Relaxed structures from a DFT study of Y in place of Al at the 180° domain wall on (21-30) in wurtzite AlN

They can include metastable forms and reference structures, such as a clean host or a free molecule. Learned potentials proposed many of the starting structures, and made any amorphous part.

The defect with the wall at one place (Al107N108Y), relaxed in r2SCAN+rVV10:
216
Lattice="9.9454 0 0 0 8.2116 0 -0.0002 2.931 27.5021" pbc="T T T"
N 2.643 0.242 0.372
N 7.616 0.242 0.373
Al 4.556 0.252 0.378
Al 9.529 0.252 0.377
N 0.157 1.981 0.708
Al 2.071 1.97 0.713
N 5.129 1.982 0.711
Al 7.042 1.97 0.714
N 2.642 5.529 1.391
Al 4.56 5.53 1.4
N 7.613 5.529 1.392
Al 9.532 5.53 1.396
N 0.172 7.277 1.7
Al 2.057 7.272 1.695
N 5.144 7.278 1.704
Al 7.029 7.272 1.696
N 2.656 2.591 2.38
Al 4.545 2.588 2.377
N 7.628 2.591 2.381
Al 9.518 2.588 2.372
N 0.172 4.34 2.709
Al 2.062 4.346 2.71
N 5.143 4.34 2.719
Al 7.033 4.346 2.711
N 2.654 7.867 3.389
Al 4.549 7.868 3.396
N 7.625 7.868 3.39
Al 9.521 7.869 3.391
N 0.168 1.412 3.721
Al 2.065 1.412 3.729
N 5.14 1.414 3.731
Al 7.037 1.412 3.73
N 2.657 4.932 4.402
Al 4.551 4.931 4.41
N 7.627 4.933 4.404
Al 9.523 4.933 4.394
N 0.169 6.689 4.733
Al 2.067 6.69 4.738
N 5.142 6.69 4.743
Al 7.039 6.692 4.739
N 2.658 1.999 5.418
Al 4.554 1.999 5.422
N 7.629 2 5.419
Al 9.527 1.998 5.408
N 0.173 3.756 5.728
Al 2.07 3.758 5.75
N 5.143 3.757 5.758
Al 7.037 3.758 5.752
N 2.658 7.277 6.431
Al 4.554 7.277 6.435
N 7.63 7.279 6.431
Al 9.528 7.277 6.424
N 0.174 0.821 6.752
Al 2.07 0.824 6.767
N 5.145 0.825 6.775
Al 7.043 0.826 6.77
N 2.666 4.346 7.438
N 7.627 4.348 7.442
Al 9.525 4.348 7.405
Al 4.56 4.345 7.452
N 0.173 6.094 7.765
Al 2.071 6.1 7.778
N 5.144 6.106 7.788
Al 7.038 6.105 7.78
Al 9.537 1.41 8.44
N 2.66 1.409 8.46
Al 4.556 1.412 8.466
N 7.637 1.412 8.461
N 0.178 3.179 8.726
Al 2.073 3.171 8.783
N 5.152 3.169 8.807
Al 7.044 3.17 8.792
N 2.664 6.686 9.472
Al 4.553 6.689 9.484
N 7.635 6.692 9.473
Al 9.526 6.668 9.457
N 0.181 8.403 9.76
Al 2.071 8.439 9.809
N 5.152 8.446 9.82
Al 7.039 8.447 9.812
Al 9.535 3.773 10.405
N 2.692 3.769 10.47
Al 4.568 3.77 10.504
N 7.644 3.77 10.489
N 0.16 5.513 10.818
Al 2.086 5.505 10.807
N 5.134 5.516 10.816
Al 7.053 5.519 10.807
Al 9.54 9.038 11.404
N 2.677 9.031 11.476
Al 4.58 9.06 11.5
N 7.623 9.058 11.481
N 0.246 2.513 11.551
Al 2.123 2.558 11.775
Al 7.062 2.58 11.818
N 5.165 2.591 11.85
N 2.177 6.111 12.591
Al 5.225 6.135 12.592
N 7.127 6.146 12.579
Al 0.261 6.204 12.589
Al 2.743 7.849 12.937
N 4.654 7.859 12.946
Al 7.727 7.868 12.939
N 9.649 7.944 12.928
Y 0.008 3.156 13.593
N 2.291 3.154 13.56
Al 5.237 3.181 13.633
N 7.262 3.183 13.634
Al 2.777 4.918 13.914
N 4.679 4.942 13.94
Al 7.669 5.032 13.963
N 9.523 5.228 13.992
N 2.155 8.447 14.623
Al 5.228 8.433 14.624
N 7.108 8.417 14.626
Al 0.256 8.393 14.68
Al 2.77 1.995 14.942
N 4.678 1.993 14.972
Al 7.659 1.94 15.053
N 9.509 1.804 15.208
N 2.163 5.504 15.624
Al 0.262 5.549 15.684
Al 5.213 5.524 15.662
N 7.096 5.524 15.678
Al 2.738 7.272 15.986
N 4.629 7.281 15.991
Al 7.72 7.272 16.009
N 9.613 7.261 16.057
Al 0.254 2.54 16.745
N 2.156 2.57 16.652
Al 5.211 2.584 16.687
N 7.092 2.586 16.711
Al 2.73 4.336 16.994
N 4.624 4.343 17.004
Al 7.707 4.339 17.009
N 9.612 4.322 16.999
Al 0.253 7.866 17.721
N 2.151 7.857 17.683
Al 5.223 7.863 17.684
N 7.121 7.868 17.691
Al 2.738 9.615 18.023
N 4.629 9.617 18.03
Al 7.714 9.62 18.05
N 9.609 9.61 18.103
Al 0.25 4.924 18.702
N 2.147 4.925 18.69
Al 5.226 4.928 18.696
N 7.125 4.929 18.702
Al 2.74 6.684 19.035
N 4.638 6.686 19.035
Al 7.712 6.688 19.042
N 9.609 6.678 19.055
N 2.156 10.208 19.719
Al 5.224 10.207 19.72
N 7.118 10.209 19.733
Al 0.26 10.207 19.758
Al 2.742 3.756 20.047
N 4.638 3.756 20.048
Al 7.713 3.755 20.056
N 9.611 3.756 20.061
Al 0.256 7.272 20.739
N 2.154 7.274 20.727
Al 5.229 7.274 20.728
N 7.125 7.276 20.732
Al 2.745 9.032 21.069
N 4.64 9.031 21.07
Al 7.715 9.033 21.077
N 9.612 9.027 21.092
Al 0.258 4.344 21.748
N 2.155 4.343 21.739
Al 5.23 4.342 21.74
N 7.126 4.344 21.745
Al 2.745 6.101 22.078
N 4.641 6.1 22.078
Al 7.717 6.101 22.082
N 9.613 6.099 22.087
Al 0.259 9.619 22.773
N 2.157 9.622 22.76
Al 5.23 9.62 22.76
N 7.127 9.622 22.765
Al 2.748 3.17 23.088
N 4.643 3.169 23.091
Al 7.72 3.17 23.092
N 9.616 3.169 23.096
Al 0.261 6.688 23.773
N 2.158 6.687 23.769
Al 5.233 6.688 23.767
N 7.13 6.687 23.771
Al 2.75 8.443 24.105
N 4.645 8.444 24.109
Al 7.722 8.443 24.108
N 9.617 8.443 24.117
Al 0.264 3.755 24.788
N 2.155 3.76 24.779
Al 5.237 3.754 24.785
N 7.127 3.761 24.781
Al 2.753 5.512 25.122
N 4.642 5.509 25.117
Al 7.725 5.512 25.123
N 9.614 5.509 25.12
Al 0.269 9.04 25.807
N 2.154 9.035 25.796
Al 5.241 9.04 25.803
N 7.126 9.035 25.797
Al 2.739 10.783 26.098
N 4.657 10.784 26.105
Al 7.71 10.783 26.099
N 9.63 10.784 26.106
Al 0.255 6.13 26.785
N 2.17 6.119 26.788
Al 5.227 6.13 26.785
N 7.141 6.119 26.789
Al 2.743 7.849 27.12
Al 7.713 7.848 27.121
N 4.656 7.858 27.126
N 9.627 7.858 27.125

The defect with the wall at one place (Al107N108Y), relaxed in r2SCAN+rVV10:
216
Lattice="9.9454 0 0 0 8.2116 0 -0.0002 2.931 27.5021" pbc="T T T"
N 2.644 0.242 0.373
N 7.616 0.242 0.373
Al 4.557 0.252 0.378
Al 9.529 0.253 0.377
N 0.157 1.981 0.709
Al 2.071 1.97 0.713
N 5.129 1.982 0.711
Al 7.043 1.97 0.714
N 2.642 5.53 1.391
Al 4.56 5.53 1.399
N 7.613 5.529 1.391
Al 9.532 5.531 1.395
N 0.172 7.278 1.701
Al 2.057 7.273 1.695
N 5.144 7.278 1.704
Al 7.029 7.273 1.695
N 2.656 2.592 2.381
Al 4.545 2.589 2.377
N 7.628 2.592 2.381
Al 9.518 2.589 2.372
N 0.171 4.341 2.709
Al 2.061 4.347 2.709
N 5.143 4.341 2.718
Al 7.032 4.347 2.71
N 2.653 7.868 3.39
Al 4.548 7.87 3.396
N 7.625 7.869 3.389
Al 9.521 7.869 3.391
N 0.167 1.413 3.722
Al 2.064 1.412 3.729
N 5.14 1.415 3.731
Al 7.036 1.413 3.73
N 2.656 4.934 4.402
Al 4.55 4.933 4.408
N 7.626 4.934 4.402
Al 9.521 4.934 4.393
N 0.168 6.69 4.734
Al 2.066 6.692 4.739
N 5.14 6.692 4.743
Al 7.038 6.693 4.738
N 2.656 2 5.418
Al 4.552 2 5.421
N 7.628 2.002 5.418
Al 9.525 1.999 5.409
N 0.171 3.757 5.726
Al 2.068 3.76 5.748
Al 7.035 3.76 5.749
N 5.141 3.758 5.756
N 2.656 7.279 6.433
Al 4.552 7.28 6.434
N 7.629 7.281 6.43
Al 9.527 7.279 6.425
N 0.171 0.823 6.755
Al 2.067 0.826 6.768
N 5.143 0.827 6.775
Al 7.041 0.828 6.77
N 2.664 4.348 7.435
Al 4.556 4.347 7.447
N 7.625 4.35 7.436
Al 9.522 4.349 7.401
N 0.171 6.093 7.765
Al 2.07 6.101 7.782
N 5.141 6.107 7.787
Al 7.037 6.107 7.778
Al 9.536 1.412 8.444
N 2.657 1.414 8.463
Al 4.556 1.415 8.467
N 7.635 1.416 8.463
N 0.175 3.185 8.724
Al 2.07 3.179 8.783
N 5.15 3.174 8.802
Al 7.042 3.175 8.788
N 2.655 6.682 9.478
Al 4.549 6.694 9.478
N 7.629 6.69 9.467
Al 9.525 6.669 9.453
N 0.174 8.406 9.763
Al 2.068 8.439 9.806
Al 7.04 8.449 9.807
N 5.147 8.453 9.821
Al 9.533 3.77 10.403
N 2.686 3.778 10.468
Al 4.566 3.768 10.497
N 7.638 3.774 10.481
Al 2.067 5.518 10.85
N 5.143 5.523 10.834
Al 7.027 5.527 10.822
N 0.164 5.52 10.851
Al 9.532 9.018 11.432
N 0.241 2.505 11.543
N 2.684 9.017 11.499
Al 4.559 9.047 11.521
N 7.638 9.044 11.506
Al 2.123 2.563 11.766
N 5.16 2.589 11.841
Al 7.063 2.585 11.808
N 2.654 6.122 12.525
Al 4.572 6.142 12.511
N 7.568 6.154 12.485
Al 9.487 6.223 12.504
Al 7.025 7.881 12.85
N 0.159 7.939 12.85
Al 2.078 7.864 12.854
N 5.118 7.88 12.862
N 2.289 3.149 13.555
Y 0.014 3.161 13.586
Al 5.245 3.183 13.624
N 7.257 3.178 13.626
Al 2.773 4.895 13.95
N 4.707 4.931 13.956
Al 7.648 5.015 13.983
N 9.537 5.207 14.028
N 2.173 8.445 14.647
Al 0.247 8.391 14.703
Al 5.208 8.441 14.656
N 7.115 8.418 14.653
Al 2.773 1.987 14.938
Al 7.665 1.934 15.046
N 4.674 1.998 14.967
N 9.513 1.806 15.2
N 2.165 5.503 15.633
Al 0.27 5.546 15.692
Al 5.22 5.522 15.661
N 7.096 5.528 15.684
Al 2.742 7.27 15.986
N 4.626 7.274 15.994
Al 7.726 7.273 16.006
N 9.615 7.256 16.065
N 2.16 2.569 16.65
Al 0.257 2.539 16.742
Al 5.215 2.586 16.685
N 7.097 2.586 16.705
Al 2.736 4.332 17.002
N 4.628 4.343 17.007
Al 7.713 4.338 17.012
N 9.617 4.319 17.007
Al 0.258 7.865 17.727
N 2.154 7.854 17.686
Al 5.228 7.86 17.688
N 7.124 7.865 17.694
Al 2.741 9.613 18.021
N 4.633 9.616 18.027
Al 7.716 9.619 18.047
N 9.612 9.609 18.101
Al 0.253 4.921 18.707
N 2.15 4.923 18.694
Al 5.23 4.927 18.698
N 7.128 4.928 18.703
Al 2.743 6.682 19.037
N 4.641 6.684 19.037
Al 7.715 6.686 19.044
N 9.612 6.676 19.058
N 2.159 10.206 19.718
Al 5.227 10.205 19.719
N 7.121 10.208 19.731
Al 0.263 10.206 19.758
Al 2.745 3.754 20.05
N 4.641 3.755 20.05
Al 7.716 3.754 20.057
N 9.613 3.754 20.064
Al 0.258 7.27 20.742
N 2.156 7.272 20.729
Al 5.231 7.273 20.729
N 7.128 7.274 20.734
Al 2.747 9.03 21.069
N 4.642 9.03 21.069
Al 7.717 9.032 21.076
N 9.615 9.026 21.092
Al 0.26 4.343 21.75
N 2.157 4.342 21.741
Al 5.232 4.341 21.741
N 7.128 4.343 21.745
Al 2.747 6.099 22.08
N 4.643 6.098 22.079
Al 7.719 6.1 22.083
N 9.615 6.097 22.089
Al 0.261 9.618 22.773
N 2.159 9.621 22.76
Al 5.232 9.62 22.76
N 7.129 9.621 22.765
Al 2.749 3.168 23.089
N 4.644 3.168 23.091
Al 7.721 3.168 23.092
N 9.617 3.168 23.097
Al 0.263 6.688 23.774
N 2.159 6.686 23.77
Al 5.235 6.687 23.768
N 7.131 6.686 23.772
Al 2.752 8.442 24.105
N 4.646 8.443 24.109
Al 7.723 8.442 24.107
N 9.619 8.442 24.117
Al 0.266 3.754 24.788
N 2.156 3.76 24.78
Al 5.238 3.754 24.785
N 7.128 3.76 24.781
Al 2.754 5.511 25.122
N 4.643 5.509 25.117
Al 7.726 5.511 25.124
N 9.616 5.508 25.121
Al 0.27 9.04 25.806
N 2.155 9.034 25.796
Al 5.242 9.039 25.803
N 7.127 9.035 25.797
Al 2.74 10.782 26.099
N 4.658 10.784 26.106
Al 7.711 10.782 26.099
N 9.631 10.783 26.107
Al 0.256 6.13 26.785
N 2.17 6.119 26.788
Al 5.228 6.13 26.785
N 7.142 6.119 26.789
Al 2.743 7.849 27.12
Al 7.714 7.848 27.12
N 4.656 7.859 27.126
N 9.627 7.858 27.125

The defect with the wall at one place (Al107N108Y), relaxed in r2SCAN+rVV10:
216
Lattice="9.9454 0 0 0 8.2116 0 -0.0002 2.931 27.5021" pbc="T T T"
N 2.647 0.242 0.374
N 7.619 0.242 0.375
Al 4.561 0.252 0.38
Al 9.532 0.252 0.379
N 0.16 1.981 0.71
Al 2.074 1.97 0.714
N 5.132 1.982 0.712
Al 7.046 1.97 0.715
N 2.645 5.53 1.392
Al 4.563 5.531 1.401
N 7.616 5.529 1.393
Al 9.535 5.531 1.397
N 0.174 7.278 1.703
Al 2.06 7.273 1.696
N 5.147 7.278 1.706
Al 7.032 7.273 1.698
N 2.659 2.592 2.381
Al 4.548 2.589 2.377
N 7.631 2.592 2.382
Al 9.52 2.59 2.373
N 0.173 4.341 2.711
Al 2.064 4.348 2.71
N 5.146 4.341 2.72
Al 7.035 4.347 2.713
N 2.655 7.869 3.391
Al 4.55 7.87 3.397
N 7.627 7.869 3.392
Al 9.523 7.87 3.393
N 0.169 1.414 3.723
Al 2.066 1.413 3.73
N 5.142 1.415 3.731
Al 7.038 1.413 3.732
N 2.658 4.936 4.402
Al 4.552 4.934 4.409
N 7.628 4.934 4.406
Al 9.523 4.935 4.395
N 0.17 6.691 4.736
Al 2.068 6.693 4.739
N 5.143 6.692 4.744
Al 7.04 6.693 4.743
N 2.658 2.003 5.418
Al 4.554 2.001 5.42
N 7.629 2.002 5.421
Al 9.526 2.001 5.409
N 0.172 3.759 5.729
Al 2.069 3.762 5.748
N 5.144 3.759 5.756
Al 7.038 3.76 5.755
N 2.658 7.282 6.432
Al 4.554 7.281 6.436
N 7.63 7.28 6.436
Al 9.528 7.28 6.426
N 0.173 0.825 6.754
Al 2.069 0.829 6.767
N 5.144 0.828 6.774
Al 7.041 0.828 6.772
Al 4.558 4.349 7.445
N 7.626 4.348 7.445
N 2.665 4.351 7.433
Al 9.522 4.351 7.405
N 0.173 6.096 7.768
Al 2.071 6.105 7.779
N 5.144 6.107 7.789
Al 7.039 6.106 7.787
Al 9.535 1.412 8.442
N 2.656 1.42 8.462
Al 4.555 1.417 8.464
N 7.636 1.413 8.464
N 0.171 3.185 8.728
Al 2.067 3.184 8.78
N 5.152 3.175 8.797
Al 7.045 3.172 8.802
N 2.661 6.692 9.472
Al 4.559 6.694 9.481
N 7.63 6.686 9.483
Al 9.527 6.672 9.458
N 0.172 8.412 9.763
Al 2.066 8.447 9.802
N 5.148 8.454 9.814
Al 7.041 8.451 9.812
Al 9.528 3.767 10.409
N 2.688 3.793 10.458
Al 4.571 3.779 10.481
N 7.625 3.753 10.507
N 0.164 5.521 10.847
Al 2.069 5.53 10.832
N 5.156 5.53 10.842
Al 7.048 5.518 10.843
Al 9.52 9.027 11.428
N 0.274 2.508 11.549
N 2.686 9.024 11.496
Al 4.563 9.029 11.512
N 7.622 9.042 11.511
Al 2.124 2.573 11.752
N 5.105 2.592 11.852
Al 7.008 2.581 11.877
N 2.68 6.146 12.512
Al 4.556 6.133 12.531
Al 9.516 6.197 12.537
N 7.625 6.098 12.552
N 0.141 7.95 12.838
Al 2.066 7.886 12.841
N 5.136 7.871 12.854
Al 7.05 7.86 12.859
N 2.523 3.194 13.533
Al 4.535 3.198 13.538
Y 9.767 3.177 13.549
N 7.492 3.145 13.591
N 5.069 4.945 13.889
Al 7.003 4.908 13.889
Al 2.143 5.031 13.903
N 0.258 5.235 13.932
N 2.158 8.431 14.646
Al 5.216 8.46 14.641
Al 0.238 8.381 14.694
N 7.121 8.419 14.653
Al 7.675 1.932 15.033
Al 2.717 1.96 14.998
N 4.619 1.988 14.975
N 9.556 1.806 15.202
N 2.232 5.527 15.715
Al 5.199 5.528 15.684
N 7.117 5.509 15.668
Al 0.307 5.559 15.737
Al 7.719 7.25 15.99
Al 2.767 7.284 16.003
N 4.644 7.29 15.99
N 9.602 7.248 16.055
Al 0.257 2.541 16.749
N 2.151 2.577 16.679
Al 5.223 2.581 16.663
N 7.104 2.577 16.692
Al 2.763 4.33 17.025
N 4.645 4.332 17.014
Al 7.717 4.333 16.992
N 9.62 4.32 17.003
Al 0.255 7.867 17.721
N 2.156 7.865 17.694
Al 5.24 7.864 17.689
N 7.132 7.856 17.687
Al 2.749 9.616 18.039
N 4.641 9.619 18.024
Al 7.716 9.613 18.04
N 9.611 9.608 18.104
Al 0.26 4.918 18.711
N 2.157 4.921 18.709
Al 5.244 4.923 18.702
N 7.139 4.922 18.697
Al 2.747 6.683 19.039
N 4.647 6.682 19.033
Al 7.723 6.681 19.039
N 9.62 6.674 19.055
N 2.163 10.207 19.729
Al 5.234 10.205 19.718
N 7.127 10.204 19.728
Al 0.266 10.203 19.76
Al 2.751 3.754 20.061
N 4.648 3.754 20.053
Al 7.721 3.75 20.054
N 9.618 3.751 20.065
Al 0.264 7.269 20.741
N 2.162 7.272 20.732
Al 5.237 7.271 20.727
N 7.133 7.271 20.73
Al 2.753 9.029 21.074
N 4.648 9.029 21.069
Al 7.722 9.029 21.074
N 9.619 9.023 21.094
N 2.162 4.341 21.748
Al 5.239 4.339 21.744
N 7.134 4.34 21.744
Al 0.265 4.341 21.752
Al 2.753 6.099 22.083
N 4.649 6.098 22.079
Al 7.724 6.098 22.082
N 9.62 6.096 22.089
Al 0.266 9.617 22.774
N 2.164 9.62 22.764
Al 5.237 9.618 22.76
N 7.134 9.619 22.764
Al 2.754 3.167 23.094
N 4.649 3.166 23.093
Al 7.726 3.167 23.092
N 9.622 3.166 23.099
Al 0.267 6.686 23.774
N 2.164 6.685 23.772
Al 5.24 6.686 23.768
N 7.136 6.685 23.771
Al 2.756 8.441 24.108
N 4.651 8.442 24.11
Al 7.728 8.441 24.108
N 9.623 8.441 24.119
Al 0.27 3.753 24.79
N 2.16 3.759 24.783
Al 5.243 3.753 24.787
N 7.133 3.759 24.782
Al 2.758 5.511 25.124
N 4.647 5.508 25.118
Al 7.731 5.51 25.124
N 9.62 5.507 25.121
Al 0.274 9.039 25.808
N 2.159 9.034 25.798
Al 5.246 9.039 25.804
N 7.13 9.034 25.797
Al 2.744 10.782 26.101
N 4.662 10.783 26.108
Al 7.715 10.781 26.101
N 9.634 10.782 26.109
Al 0.259 6.13 26.787
N 2.174 6.119 26.789
Al 5.232 6.129 26.786
N 7.146 6.118 26.789
Al 2.747 7.848 27.122
Al 7.717 7.847 27.122
N 4.66 7.858 27.127
N 9.63 7.857 27.127

The defect with the wall at one place (Al107N108Y), relaxed in r2SCAN+rVV10:
216
Lattice="9.9454 0 0 0 8.2116 0 -0.0002 2.931 27.5021" pbc="T T T"
N 2.648 0.242 0.375
N 7.619 0.241 0.373
Al 4.561 0.253 0.381
Al 9.533 0.253 0.378
N 0.16 1.982 0.71
Al 2.074 1.97 0.715
N 5.132 1.983 0.713
Al 7.046 1.97 0.715
N 2.643 5.529 1.394
Al 4.562 5.531 1.402
N 7.614 5.528 1.393
Al 9.534 5.531 1.398
N 0.173 7.278 1.703
Al 2.058 7.273 1.697
N 5.146 7.279 1.707
Al 7.03 7.273 1.697
N 2.656 2.591 2.383
Al 4.545 2.589 2.379
N 7.628 2.591 2.383
Al 9.518 2.589 2.374
N 0.17 4.341 2.713
Al 2.06 4.347 2.712
N 5.142 4.341 2.721
Al 7.032 4.346 2.713
N 2.651 7.868 3.392
Al 4.546 7.869 3.398
N 7.623 7.868 3.392
Al 9.518 7.869 3.393
N 0.165 1.413 3.725
Al 2.061 1.412 3.731
N 5.137 1.414 3.732
Al 7.033 1.412 3.732
N 2.651 4.933 4.405
Al 4.546 4.932 4.41
N 7.622 4.933 4.406
Al 9.518 4.933 4.399
N 0.163 6.69 4.737
Al 2.062 6.692 4.74
N 5.136 6.691 4.745
Al 7.034 6.692 4.742
N 2.65 2 5.421
Al 4.546 1.999 5.422
N 7.622 2 5.421
Al 9.519 1.999 5.412
N 0.164 3.757 5.736
Al 2.061 3.759 5.752
N 5.135 3.757 5.758
Al 7.03 3.759 5.755
N 2.649 7.28 6.433
Al 4.545 7.279 6.436
N 7.621 7.279 6.435
Al 9.519 7.278 6.427
N 0.163 0.823 6.758
Al 2.06 0.826 6.771
N 5.134 0.826 6.776
Al 7.031 0.826 6.772
N 2.652 4.347 7.44
Al 4.546 4.345 7.447
N 7.617 4.347 7.445
Al 9.513 4.348 7.413
N 0.161 6.096 7.77
Al 2.06 6.102 7.781
N 5.133 6.104 7.788
Al 7.028 6.104 7.785
Al 9.521 1.41 8.446
N 2.645 1.415 8.465
Al 4.543 1.414 8.467
N 7.622 1.412 8.464
N 0.158 3.18 8.742
Al 2.054 3.178 8.789
N 5.137 3.173 8.801
Al 7.031 3.171 8.797
N 2.647 6.689 9.472
Al 4.544 6.69 9.48
N 7.618 6.687 9.479
Al 9.513 6.674 9.458
N 0.159 8.416 9.773
Al 2.055 8.444 9.811
N 5.135 8.449 9.817
Al 7.029 8.448 9.814
Al 9.518 3.762 10.424
N 2.659 3.782 10.472
Al 4.541 3.773 10.486
N 7.611 3.755 10.5
N 0.149 5.522 10.839
Al 2.053 5.526 10.831
N 5.14 5.525 10.841
Al 7.033 5.52 10.836
Al 9.515 9.029 11.441
N 2.661 9.014 11.504
Al 4.541 9.024 11.51
N 7.61 9.043 11.51
N 0.245 2.522 11.605
Al 2.099 2.57 11.791
N 5.067 2.586 11.85
Al 6.96 2.579 11.836
N 2.659 6.134 12.509
Al 4.535 6.125 12.527
N 7.615 6.104 12.54
Al 9.515 6.177 12.529
N 0.148 7.936 12.861
Al 2.046 7.878 12.876
N 5.151 7.87 12.877
Al 7.038 7.87 12.882
N 2.561 3.168 13.566
Al 4.505 3.177 13.571
N 7.392 3.165 13.559
Y 9.59 3.168 13.59
N 5.033 4.95 13.892
Al 6.952 4.938 13.861
Al 2.131 4.997 13.893
N 0.247 5.196 13.918
N 2.663 8.421 14.555
Al 9.537 8.405 14.607
Al 4.559 8.453 14.556
N 7.607 8.458 14.57
N 5.044 1.992 14.931
Al 6.956 1.96 14.908
Al 2.133 1.936 14.97
N 0.261 1.8 15.119
N 7.116 5.503 15.647
N 2.228 5.521 15.705
Al 5.202 5.53 15.683
Al 0.313 5.568 15.716
Al 7.694 7.231 16.014
Al 2.77 7.257 16.028
N 4.68 7.275 16.018
N 9.599 7.238 16.062
N 2.241 2.599 16.735
Al 5.203 2.591 16.715
N 7.128 2.575 16.678
Al 0.32 2.56 16.781
Al 2.789 4.344 17.03
N 4.664 4.348 17.024
Al 7.733 4.322 16.972
N 9.635 4.32 16.987
Al 0.27 7.874 17.697
N 2.167 7.873 17.692
Al 5.257 7.865 17.692
N 7.14 7.862 17.689
N 4.662 9.61 18.047
Al 7.731 9.622 18.017
Al 2.78 9.617 18.053
N 9.621 9.614 18.081
Al 0.272 4.929 18.702
N 2.168 4.934 18.711
Al 5.263 4.934 18.708
N 7.159 4.925 18.683
Al 2.759 6.689 19.045
N 4.658 6.688 19.041
Al 7.74 6.685 19.036
N 9.635 6.685 19.046
N 2.174 10.208 19.736
Al 5.255 10.208 19.73
N 7.146 10.207 19.717
Al 0.276 10.205 19.752
Al 7.736 3.754 20.045
Al 2.762 3.758 20.058
N 4.662 3.756 20.052
N 9.633 3.756 20.055
Al 0.276 7.273 20.736
N 2.173 7.278 20.735
Al 5.249 7.275 20.731
N 7.146 7.273 20.727
Al 2.764 9.033 21.08
N 4.66 9.032 21.075
Al 7.734 9.032 21.069
N 9.63 9.027 21.087
Al 0.275 4.344 21.746
N 2.172 4.345 21.747
Al 5.249 4.343 21.744
N 7.145 4.343 21.738
Al 2.762 6.101 22.083
N 4.659 6.1 22.081
Al 7.734 6.1 22.079
N 9.63 6.099 22.084
Al 0.274 9.62 22.771
N 2.172 9.623 22.768
Al 5.247 9.621 22.765
N 7.144 9.622 22.76
Al 2.762 3.17 23.094
N 4.658 3.17 23.094
Al 7.735 3.17 23.088
N 9.63 3.169 23.094
Al 0.274 6.688 23.772
N 2.171 6.687 23.773
Al 5.247 6.688 23.77
N 7.144 6.686 23.769
Al 2.763 8.443 24.11
N 4.658 8.444 24.112
Al 7.734 8.443 24.105
N 9.629 8.443 24.116
Al 0.275 3.755 24.788
N 2.165 3.761 24.783
Al 5.248 3.755 24.788
N 7.138 3.76 24.779
Al 2.763 5.512 25.125
N 4.652 5.51 25.119
Al 7.736 5.512 25.123
N 9.625 5.509 25.119
Al 0.277 9.04 25.807
N 2.162 9.035 25.799
Al 5.25 9.04 25.806
N 7.135 9.034 25.796
Al 2.747 10.783 26.101
N 4.666 10.785 26.108
Al 7.718 10.782 26.099
N 9.638 10.784 26.107
Al 0.262 6.131 26.786
N 2.176 6.119 26.79
Al 5.234 6.131 26.787
N 7.148 6.118 26.789
Al 2.748 7.848 27.123
Al 7.719 7.848 27.121
N 4.662 7.86 27.129
N 9.632 7.859 27.127
